Relaxed crystal structures

CaLaNiSi2 (C2/m), relaxed in r2SCAN:
{"group": "C2/m", "cell": {"a": 10.516, "b": 4.362, "c": 10.567, "beta": 120.43}, "sites": [["La", "4i", 0.001, 0, 0.3236], ["Ca", "4i", 0.1874, 0, 0.108], ["Ni", "4i", 0.2725, 0, 0.6383], ["Si", "4i", 0.3476, 0, 0.4432], ["Si", "4i", 0.499, 0, 0.1172]]}

Ca2Y3Ni3Si7 (Amm2), relaxed in r2SCAN:
{"group": "Amm2", "cell": {"a": 4.122, "b": 19.929, "c": 6.864}, "sites": [["Y", "2a", 0, 0, 0], ["Y", "4d", 0, 0.2011, -0.0003], ["Ca", "4d", 0, 0.3985, -0.0023], ["Ni", "2b", 0.5, 0, 0.3312], ["Si", "4e", 0.5, 0.2046, 0.3306], ["Si", "4e", 0.5, 0.3956, 0.3292], ["Si", "2b", 0.5, 0, 0.6603], ["Ni", "4e", 0.5, 0.1997, 0.66], ["Si", "4e", 0.5, 0.403, 0.6723]]}

YNiAl2Si (Cmmm), relaxed in r2SCAN:
{"group": "Cmmm", "cell": {"a": 3.913, "b": 22.502, "c": 4.036}, "sites": [["Y", "4j", 0, 0.3257, 0.5], ["Ni", "4i", 0, 0.1199, 0], ["Al", "4j", 0, 0.0596, 0.5], ["Si", "4i", 0, 0.219, 0], ["Al", "4i", 0, 0.4406, 0]]}

YScNiAl2 (C2/m), relaxed in r2SCAN:
{"group": "C2/m", "cell": {"a": 10.388, "b": 4.099, "c": 10.34, "beta": 116.27}, "sites": [["Y", "4i", -0.0181, 0, 0.3242], ["Sc", "4i", 0.1806, 0, 0.1191], ["Ni", "4i", 0.2928, 0, 0.6766], ["Al", "4i", 0.3155, 0, 0.4464], ["Al", "4i", 0.4726, 0, 0.1098]]}

YScNiAl2 (C2/m), relaxed in r2SCAN:
{"group": "C2/m", "cell": {"a": 10.446, "b": 4.291, "c": 9.882, "beta": 118.04}, "sites": [["Sc", "4i", -0.0007, 0, 0.3367], ["Y", "4i", 0.1905, 0, 0.1125], ["Ni", "4i", 0.2593, 0, 0.635], ["Al", "4i", 0.3513, 0, 0.4522], ["Al", "4i", 0.4983, 0, 0.141]]}
